Relaxed structures from a DFT study of cyclohexene adsorbed on hydroxylated α-Al2O3(0001), with 15.3 bridging OH per nm²

They can include metastable forms and reference structures, such as a clean host or a free molecule. Learned potentials proposed many of the starting structures, and made any amorphous part.

The free adsorbate (C6H10), relaxed in r2SCAN+rVV10:
16
C6H10
C 1.503 0.358 0.022
C 0.674 1.374 -0.213
C -0.815 1.223 -0.298
C -1.232 -0.241 -0.422
C -0.459 -1.104 0.569
C 1.039 -1.044 0.279
H 2.574 0.538 0.039
H 1.082 2.37 -0.361
H -1.28 1.674 0.59
H -1.193 1.8 -1.147
H -1.02 -0.589 -1.439
H -2.309 -0.343 -0.269
H -0.809 -2.139 0.54
H -0.642 -0.734 1.584
H 1.281 -1.674 -0.588
H 1.606 -1.469 1.113

A slab (Al49C6H31O84), relaxed in r2SCAN+rVV10 with the first 35 atoms held:
170
Lattice="12.5758 0 0 -6.2879 10.891 0 0 0 28" pbc="T T F"
Al 0.001 0 5
Al 8.085 1.556 5
Al 3.594 3.112 5
Al -0.897 4.668 5
Al 7.187 6.224 5
Al 2.696 7.78 5
Al -1.796 9.335 5
O 11.002 0.59 5.137
O 1.299 1.069 5.137
O 3.871 1.453 5.137
O 6.511 2.146 5.137
O 9.383 2.625 5.137
O -0.621 3.009 5.137
O 2.019 3.702 5.137
O 4.892 4.181 5.137
O 7.464 4.565 5.137
O -2.472 5.258 5.137
O 0.401 5.737 5.137
O 2.972 6.121 5.137
O 5.612 6.814 5.137
O -4.091 7.293 5.137
O -1.519 7.677 5.137
O 1.121 8.369 5.137
O 3.994 8.848 5.137
O 6.565 9.233 5.137
O -3.37 9.925 5.137
O -0.498 10.404 5.137
O 2.074 10.789 5.137
Al 5.391 1.038 6.002
Al 0.899 2.594 6.002
Al 8.984 4.149 6.002
Al 4.492 5.705 6.002
Al 0.001 7.261 6.002
Al -4.49 8.817 6.002
Al 3.594 10.373 6.002
Al 2.694 0.521 6.281
Al 10.781 2.075 6.281
Al 6.289 3.63 6.281
Al 1.797 5.187 6.282
Al -2.695 6.742 6.28
Al 5.39 8.299 6.281
Al 0.9 9.854 6.281
O 4.275 0.067 7.279
O 6.79 0.558 7.277
O 9.601 0.931 7.279
O -0.217 1.623 7.28
O 2.298 2.117 7.277
O 5.108 2.489 7.279
O 7.87 3.175 7.282
O 10.382 3.672 7.278
O 0.614 4.048 7.278
O 3.378 4.733 7.281
O 5.891 5.225 7.277
O 8.698 5.6 7.279
O -1.117 6.291 7.283
O 1.398 6.783 7.279
O 4.208 7.156 7.28
O 6.969 7.844 7.279
O -3.093 8.338 7.28
O -0.286 8.711 7.28
O 2.48 9.399 7.281
O 4.995 9.893 7.28
O -4.776 10.267 7.28
Al 7.186 6.222 8.146
Al -1.798 9.338 8.146
Al 0.002 0.003 8.158
Al 8.09 1.55 8.151
Al 3.594 3.11 8.155
Al -0.897 4.667 8.153
Al 2.696 7.777 8.151
Al 5.389 1.041 8.608
Al 0.896 2.598 8.614
Al 8.982 4.143 8.611
Al 4.486 5.702 8.611
Al -0.006 7.264 8.612
Al -4.494 8.82 8.607
Al 3.599 10.37 8.614
O 8.366 0.117 9.463
O 11.195 0.467 9.47
O 1.111 0.965 9.458
O 3.873 1.685 9.457
O 6.701 2.026 9.467
O 9.204 2.515 9.467
O -0.622 3.239 9.463
O 2.204 3.597 9.466
O 4.708 4.075 9.469
O 7.46 4.777 9.463
O -2.295 5.147 9.467
O 0.208 5.638 9.469
O 2.969 6.345 9.464
O 5.793 6.693 9.469
O 8.287 7.186 9.465
O -1.532 7.906 9.47
O 1.304 8.257 9.468
O 3.811 8.741 9.47
O 6.571 9.441 9.473
O -3.19 9.823 9.468
O -0.677 10.298 9.457
Al 2.698 0.552 10.39
Al 10.797 2.066 10.386
Al 6.289 3.608 10.388
Al 1.793 5.188 10.389
Al -2.71 6.744 10.375
Al 5.395 8.29 10.391
Al 0.905 9.851 10.385
Al 0.011 0.003 10.737
Al 8.077 1.569 10.723
Al 3.575 3.142 10.733
Al -0.93 4.701 10.727
Al 7.148 6.2 10.713
Al 2.675 7.799 10.723
Al -1.805 9.373 10.707
O 4.089 0.001 11.606
O 6.945 0.438 11.607
H 4.835 0.624 11.637
O 9.617 1.09 11.567
O -0.412 1.537 11.614
O 2.428 2.03 11.579
H 0.353 2.136 11.647
O 5.116 2.64 11.563
O 7.67 3.087 11.63
O -2.041 3.555 11.616
O 0.611 4.232 11.572
O 3.169 4.664 11.631
O 6.033 5.079 11.612
O 8.702 5.785 11.567
O -1.347 6.239 11.615
O 1.547 6.674 11.613
H -0.598 6.859 11.638
O 4.215 7.32 11.572
O -3.018 8.291 11.593
O -0.283 8.874 11.565
O 2.275 9.319 11.629
O 5.175 9.762 11.621
O -4.734 10.549 11.632
H 8.426 3.697 11.654
H 3.918 5.283 11.653
O 6.744 7.702 11.655
H 7.584 8.175 11.678
H 3.022 9.941 11.65
H -4.305 9.7 11.782
H 7.332 0.153 12.439
H 2.663 1.664 12.434
H -1.629 3.259 12.432
H 6.432 4.796 12.438
H 1.947 6.382 12.436
H 9.791 1.342 12.473
H 5.282 2.874 12.475
H 0.79 4.472 12.48
H 8.875 6.05 12.473
H 4.375 7.596 12.474
H -2.747 7.999 12.472
H -0.12 9.137 12.47
H 5.573 9.507 12.457
H -1.771 9.601 13.801
H -0.672 7.444 14.092
H -4.399 9.5 14.055
H -2.56 5.899 14.434
H 7.817 6.901 14.46
C -2.668 6.963 14.636
C -3.884 7.514 14.664
C -1.639 9.25 14.831
C -1.402 7.738 14.855
C -4.124 8.962 14.973
H -0.767 9.772 15.235
H -4.993 9.049 15.634
C -2.899 9.614 15.611
H -3.027 10.698 15.648
H -0.96 7.44 15.815
H -2.8 9.264 16.645

A slab (Al49C6H31O84), relaxed in r2SCAN+rVV10 with the first 35 atoms held:
170
Lattice="12.5758 0 0 -6.2879 10.891 0 0 0 28" pbc="T T F"
Al 0.001 0 5
Al 8.085 1.556 5
Al 3.594 3.112 5
Al -0.897 4.668 5
Al 7.187 6.224 5
Al 2.696 7.78 5
Al -1.796 9.335 5
O 11.002 0.59 5.137
O 1.299 1.069 5.137
O 3.871 1.453 5.137
O 6.511 2.146 5.137
O 9.383 2.625 5.137
O -0.621 3.009 5.137
O 2.019 3.702 5.137
O 4.892 4.181 5.137
O 7.464 4.565 5.137
O -2.472 5.258 5.137
O 0.401 5.737 5.137
O 2.972 6.121 5.137
O 5.612 6.814 5.137
O -4.091 7.293 5.137
O -1.519 7.677 5.137
O 1.121 8.369 5.137
O 3.994 8.848 5.137
O 6.565 9.233 5.137
O -3.37 9.925 5.137
O -0.498 10.404 5.137
O 2.074 10.789 5.137
Al 5.391 1.038 6.002
Al 0.899 2.594 6.002
Al 8.984 4.149 6.002
Al 4.492 5.705 6.002
Al 0.001 7.261 6.002
Al -4.49 8.817 6.002
Al 3.594 10.373 6.002
Al 2.696 0.519 6.281
Al 10.78 2.075 6.281
Al 6.289 3.631 6.281
Al 1.797 5.187 6.281
Al -2.694 6.742 6.281
Al 5.39 8.298 6.281
Al 0.899 9.854 6.281
O 4.275 0.066 7.281
O 6.789 0.559 7.278
O 9.598 0.933 7.279
O -0.216 1.621 7.28
O 2.298 2.115 7.278
O 5.107 2.489 7.279
O 7.868 3.177 7.281
O 10.382 3.671 7.278
O 0.615 4.044 7.278
O 3.377 4.733 7.281
O 5.891 5.227 7.278
O 8.699 5.601 7.279
O -1.116 6.289 7.279
O 1.399 6.783 7.277
O 4.208 7.156 7.279
O 6.97 7.845 7.281
O -3.092 8.338 7.278
O -0.284 8.713 7.278
O 2.479 9.401 7.28
O 4.992 9.894 7.278
O -4.774 10.268 7.279
Al -1.794 9.334 8.15
Al -6.287 10.89 8.149
Al 8.086 1.554 8.151
Al 3.595 3.11 8.151
Al -0.896 4.668 8.151
Al 7.187 6.222 8.15
Al 2.696 7.778 8.151
Al 5.388 1.039 8.611
Al 0.896 2.595 8.61
Al 8.981 4.15 8.611
Al 4.488 5.706 8.612
Al -0.002 7.262 8.611
Al -4.494 8.817 8.611
Al 3.591 10.373 8.611
O 8.361 0.121 9.464
O 11.186 0.477 9.467
O 1.113 0.964 9.464
O 3.869 1.677 9.463
O 6.695 2.034 9.469
O 9.197 2.52 9.466
O -0.622 3.232 9.464
O 2.201 3.587 9.47
O 4.706 4.076 9.465
O 7.463 4.788 9.464
O -2.289 5.145 9.47
O 0.211 5.63 9.459
O 2.969 6.344 9.462
O 5.796 6.701 9.468
O 8.299 7.188 9.466
O -1.52 7.901 9.464
O 1.305 8.26 9.464
O 3.807 8.744 9.467
O 6.564 9.456 9.463
O -3.187 9.813 9.467
O -0.684 10.3 9.466
Al 2.696 0.518 10.382
Al 10.781 2.074 10.384
Al 6.289 3.629 10.387
Al 1.794 5.185 10.389
Al -2.693 6.74 10.386
Al 5.39 8.296 10.387
Al 0.9 9.852 10.386
Al 12.555 0.019 10.72
Al 8.064 1.577 10.722
Al 3.571 3.135 10.722
Al -0.917 4.686 10.722
Al 7.164 6.244 10.721
Al 2.672 7.796 10.724
Al -1.819 9.356 10.72
O 6.941 0.443 11.612
H 4.825 0.6 11.645
O 9.606 1.1 11.569
O -0.418 1.543 11.622
O 2.453 1.996 11.617
H 0.335 2.159 11.637
O 5.112 2.656 11.57
O 7.663 3.098 11.629
O -2.045 3.554 11.61
O 0.621 4.22 11.576
O 3.17 4.655 11.623
O 6.042 5.11 11.612
H 3.915 5.279 11.649
O 8.705 5.769 11.572
O -1.32 6.211 11.628
O 1.532 6.672 11.584
H -0.561 6.82 11.642
O 4.214 7.321 11.568
O 6.764 7.765 11.629
O -2.942 8.223 11.611
H 7.516 8.381 11.649
O -0.279 8.883 11.573
O 2.272 9.319 11.63
O 5.143 9.779 11.611
H 3.027 9.932 11.649
O -4.768 10.435 11.567
O -2.218 10.878 11.628
H 8.416 3.712 11.65
H 7.346 0.156 12.434
H 2.88 1.679 12.417
H -1.649 3.265 12.436
H 6.445 4.822 12.434
H -2.535 7.935 12.432
H 5.542 9.491 12.435
H 9.774 1.363 12.473
H 5.279 2.922 12.473
H 0.779 4.541 12.469
H 8.858 6.052 12.473
H 1.825 6.392 12.455
H 4.378 7.579 12.474
H -0.122 9.172 12.472
H -4.605 10.705 12.471
H -0.103 2.885 13.801
H 2.492 3.357 13.986
H -1.418 4.9 14.081
H 0.262 6.666 14.441
H 2.562 5.951 14.483
C 0.496 5.623 14.639
C 1.771 5.228 14.665
C -0.248 3.225 14.833
C 2.188 3.815 14.938
C -0.664 4.697 14.851
H -1.044 2.605 15.256
H 1.32 1.95 15.611
C 1.062 3.012 15.586
H 3.079 3.811 15.573
H -1.144 4.943 15.808
H 0.941 3.337 16.626

A slab (Al49C6H31O84), relaxed in r2SCAN+rVV10 with the first 35 atoms held:
170
Lattice="12.5758 0 0 -6.2879 10.891 0 0 0 28" pbc="T T F"
Al 0.001 0 5
Al 8.085 1.556 5
Al 3.594 3.112 5
Al -0.897 4.668 5
Al 7.187 6.224 5
Al 2.696 7.78 5
Al -1.796 9.335 5
O 11.002 0.59 5.137
O 1.299 1.069 5.137
O 3.871 1.453 5.137
O 6.511 2.146 5.137
O 9.383 2.625 5.137
O -0.621 3.009 5.137
O 2.019 3.702 5.137
O 4.892 4.181 5.137
O 7.464 4.565 5.137
O -2.472 5.258 5.137
O 0.401 5.737 5.137
O 2.972 6.121 5.137
O 5.612 6.814 5.137
O -4.091 7.293 5.137
O -1.519 7.677 5.137
O 1.121 8.369 5.137
O 3.994 8.848 5.137
O 6.565 9.233 5.137
O -3.37 9.925 5.137
O -0.498 10.404 5.137
O 2.074 10.789 5.137
Al 5.391 1.038 6.002
Al 0.899 2.594 6.002
Al 8.984 4.149 6.002
Al 4.492 5.705 6.002
Al 0.001 7.261 6.002
Al -4.49 8.817 6.002
Al 3.594 10.373 6.002
Al 2.696 0.519 6.281
Al 10.78 2.075 6.281
Al 6.289 3.631 6.281
Al 1.797 5.187 6.281
Al -2.694 6.743 6.281
Al 5.391 8.299 6.281
Al 0.899 9.854 6.281
O 4.276 0.066 7.28
O 6.789 0.559 7.278
O 9.598 0.933 7.28
O -0.217 1.622 7.28
O 2.297 2.116 7.278
O 5.107 2.489 7.279
O 7.869 3.177 7.282
O 10.382 3.671 7.279
O 0.615 4.045 7.278
O 3.378 4.733 7.281
O 5.891 5.227 7.279
O 8.699 5.6 7.28
O -1.114 6.289 7.28
O 1.4 6.783 7.278
O 4.208 7.156 7.28
O 6.97 7.844 7.281
O -3.092 8.338 7.277
O -0.283 8.712 7.279
O 2.479 9.401 7.281
O 4.992 9.895 7.279
O -4.775 10.267 7.278
Al -0.896 4.667 8.15
Al 0.002 -0.001 8.151
Al 8.086 1.554 8.152
Al 3.595 3.11 8.152
Al 7.188 6.222 8.152
Al 2.697 7.778 8.151
Al -1.795 9.334 8.15
Al 5.388 1.038 8.612
Al 0.897 2.594 8.611
Al 8.98 4.15 8.612
Al 4.489 5.705 8.612
Al -0.002 7.263 8.611
Al -4.493 8.817 8.611
Al 3.592 10.374 8.612
O 8.361 0.121 9.465
O 11.185 0.477 9.471
O 1.109 0.961 9.46
O 3.868 1.677 9.461
O 6.695 2.034 9.47
O 9.198 2.521 9.468
O -0.621 3.233 9.465
O 2.202 3.593 9.466
O 4.705 4.076 9.469
O 7.462 4.788 9.465
O -2.289 5.146 9.468
O 0.214 5.634 9.464
O 2.971 6.345 9.465
O 5.796 6.701 9.47
O 8.298 7.188 9.467
O -1.52 7.9 9.463
O 1.306 8.258 9.469
O 3.808 8.744 9.467
O 6.563 9.454 9.464
O -3.186 9.812 9.464
O -0.682 10.3 9.464
Al 2.695 0.516 10.385
Al 10.782 2.073 10.387
Al 6.288 3.628 10.389
Al 1.798 5.186 10.385
Al -2.694 6.742 10.386
Al 5.392 8.297 10.387
Al 0.9 9.854 10.387
Al 12.558 0.017 10.723
Al 8.064 1.576 10.723
Al 3.568 3.126 10.725
Al -0.921 4.69 10.72
Al 7.164 6.243 10.723
Al 2.674 7.801 10.723
Al -1.818 9.358 10.721
O 6.942 0.443 11.614
O 9.607 1.101 11.572
O -0.416 1.544 11.626
O 2.427 2 11.582
H 0.347 2.148 11.626
O 5.111 2.652 11.57
O 7.662 3.097 11.631
O -2.041 3.555 11.613
O 0.62 4.224 11.572
O 3.172 4.651 11.633
O 6.04 5.11 11.613
H 3.928 5.263 11.649
O 8.706 5.767 11.569
O -1.321 6.211 11.628
O 1.552 6.668 11.613
H -0.569 6.828 11.648
O 4.215 7.324 11.57
O 6.765 7.765 11.63
O -2.941 8.223 11.612
H 7.518 8.382 11.65
O -0.276 8.879 11.568
O 2.274 9.321 11.63
O 5.147 9.777 11.617
O -4.765 10.435 11.568
O -2.221 10.876 11.621
H 4.81 0.611 11.653
H 8.414 3.714 11.65
H 3.026 9.936 11.652
H 7.346 0.153 12.435
H -1.636 3.273 12.437
H 6.439 4.822 12.437
H 1.958 6.382 12.435
H -2.537 7.933 12.433
H 5.558 9.478 12.432
H 9.765 1.376 12.475
H 2.72 1.711 12.453
H 5.274 2.909 12.477
H 0.761 4.529 12.468
H 8.873 6.03 12.473
H 4.381 7.59 12.473
H -0.111 9.145 12.472
H -4.564 10.7 12.467
H 0.589 2.827 13.767
H 2.856 3.562 14.041
H 0.143 0.301 14.138
H 4.025 1.4 14.445
H -3.649 10.353 14.546
C 2.192 0.438 14.726
C 2.966 1.524 14.66
C 2.448 2.922 14.833
C 0.921 2.963 14.802
C 0.728 0.485 15.05
H 0.56 3.938 15.143
C 0.327 1.835 15.64
H -0.762 1.918 15.686
H -5.807 10.562 15.738
H 2.826 3.335 15.778
H 0.698 1.908 16.668

A slab (Al49C6H31O84), relaxed in r2SCAN+rVV10 with the first 35 atoms held:
170
Lattice="12.5758 0 0 -6.2879 10.891 0 0 0 28" pbc="T T F"
Al 0.001 0 5
Al 8.085 1.556 5
Al 3.594 3.112 5
Al -0.897 4.668 5
Al 7.187 6.224 5
Al 2.696 7.78 5
Al -1.796 9.335 5
O 11.002 0.59 5.137
O 1.299 1.069 5.137
O 3.871 1.453 5.137
O 6.511 2.146 5.137
O 9.383 2.625 5.137
O -0.621 3.009 5.137
O 2.019 3.702 5.137
O 4.892 4.181 5.137
O 7.464 4.565 5.137
O -2.472 5.258 5.137
O 0.401 5.737 5.137
O 2.972 6.121 5.137
O 5.612 6.814 5.137
O -4.091 7.293 5.137
O -1.519 7.677 5.137
O 1.121 8.369 5.137
O 3.994 8.848 5.137
O 6.565 9.233 5.137
O -3.37 9.925 5.137
O -0.498 10.404 5.137
O 2.074 10.789 5.137
Al 5.391 1.038 6.002
Al 0.899 2.594 6.002
Al 8.984 4.149 6.002
Al 4.492 5.705 6.002
Al 0.001 7.261 6.002
Al -4.49 8.817 6.002
Al 3.594 10.373 6.002
Al 2.696 0.519 6.281
Al 10.78 2.075 6.281
Al 6.289 3.631 6.281
Al 1.797 5.187 6.281
Al -2.694 6.743 6.281
Al 5.39 8.299 6.281
Al 0.899 9.854 6.281
O 4.275 0.066 7.281
O 6.789 0.559 7.278
O 9.597 0.932 7.278
O -0.216 1.621 7.28
O 2.298 2.115 7.278
O 5.106 2.489 7.279
O 7.867 3.178 7.28
O 10.382 3.671 7.278
O 0.615 4.045 7.279
O 3.377 4.733 7.281
O 5.891 5.227 7.279
O 8.699 5.601 7.278
O -1.114 6.289 7.281
O 1.399 6.782 7.279
O 4.208 7.156 7.28
O 6.97 7.845 7.28
O -3.092 8.339 7.278
O -0.283 8.712 7.28
O 2.478 9.4 7.281
O 4.992 9.894 7.278
O -4.774 10.268 7.279
Al 7.188 6.223 8.149
Al 8.086 1.555 8.15
Al 3.594 3.11 8.151
Al -0.897 4.666 8.152
Al 2.696 7.778 8.152
Al -1.795 9.334 8.151
Al -6.287 10.89 8.151
Al 5.387 1.038 8.611
Al 0.895 2.594 8.612
Al 8.981 4.15 8.61
Al 4.489 5.706 8.612
Al -0.002 7.261 8.612
Al -4.494 8.819 8.611
Al 3.591 10.373 8.611
O 8.359 0.119 9.463
O 11.186 0.477 9.465
O 1.113 0.965 9.465
O 3.869 1.677 9.465
O 6.693 2.032 9.47
O 9.193 2.517 9.458
O -0.624 3.233 9.461
O 2.203 3.589 9.469
O 4.706 4.077 9.467
O 7.463 4.789 9.464
O -2.289 5.149 9.466
O 0.213 5.632 9.469
O 2.97 6.344 9.465
O 5.796 6.702 9.468
O 8.298 7.19 9.464
O -1.52 7.9 9.465
O 1.304 8.256 9.47
O 3.806 8.744 9.467
O 6.564 9.457 9.464
O -3.186 9.813 9.469
O -0.684 10.3 9.467
Al 2.696 0.518 10.387
Al 10.778 2.072 10.385
Al 6.29 3.629 10.386
Al 1.796 5.184 10.388
Al -2.694 6.742 10.385
Al 5.39 8.299 10.386
Al 0.899 9.852 10.386
Al 12.554 0.023 10.722
Al 8.065 1.572 10.721
Al 3.572 3.132 10.723
Al -0.923 4.682 10.725
Al 7.163 6.246 10.719
Al 2.673 7.799 10.723
Al -1.818 9.357 10.722
O 6.943 0.442 11.618
O 9.605 1.101 11.567
O -0.426 1.542 11.623
O 2.45 1.999 11.613
O 5.115 2.657 11.572
O 7.668 3.1 11.622
O 10.51 3.557 11.581
H 8.431 3.703 11.619
O 0.619 4.208 11.569
O 3.17 4.653 11.63
O 6.042 5.112 11.612
H 3.922 5.269 11.65
O 8.703 5.779 11.572
O -1.321 6.206 11.634
O 1.548 6.666 11.613
O 4.215 7.323 11.568
O 6.763 7.767 11.628
O -2.939 8.223 11.613
H 7.515 8.383 11.648
O -0.277 8.879 11.57
O 2.273 9.321 11.63
O 5.142 9.779 11.611
O -4.769 10.435 11.568
O -2.218 10.877 11.63
H 4.823 0.601 11.653
H 0.317 2.167 11.653
H -0.564 6.817 11.652
H 3.026 9.937 11.65
H 7.36 0.14 12.429
H 2.854 1.709 12.435
H 6.445 4.832 12.438
H 1.947 6.378 12.437
H -2.532 7.937 12.434
H 5.546 9.49 12.433
H 9.795 1.375 12.467
H 5.272 2.933 12.474
H -1.779 3.269 12.453
H 0.783 4.461 12.477
H 8.844 6.086 12.468
H 4.382 7.585 12.473
H -0.112 9.149 12.473
H -4.603 10.7 12.472
H 8.479 4.372 13.741
H 8.006 1.851 14.044
H -1.828 5.063 14.084
H -0.693 2.888 14.523
H 10.473 0.961 14.561
C 10.029 1.942 14.723
C 10.816 3.02 14.693
C 8.783 4.484 14.787
C -2.267 4.422 14.859
C 8.554 2.004 14.985
H 8.426 5.458 15.135
H 8.265 1.181 15.645
C 8.149 3.349 15.585
H 7.06 3.445 15.595
H -1.91 4.824 15.817
H 8.486 3.4 16.626
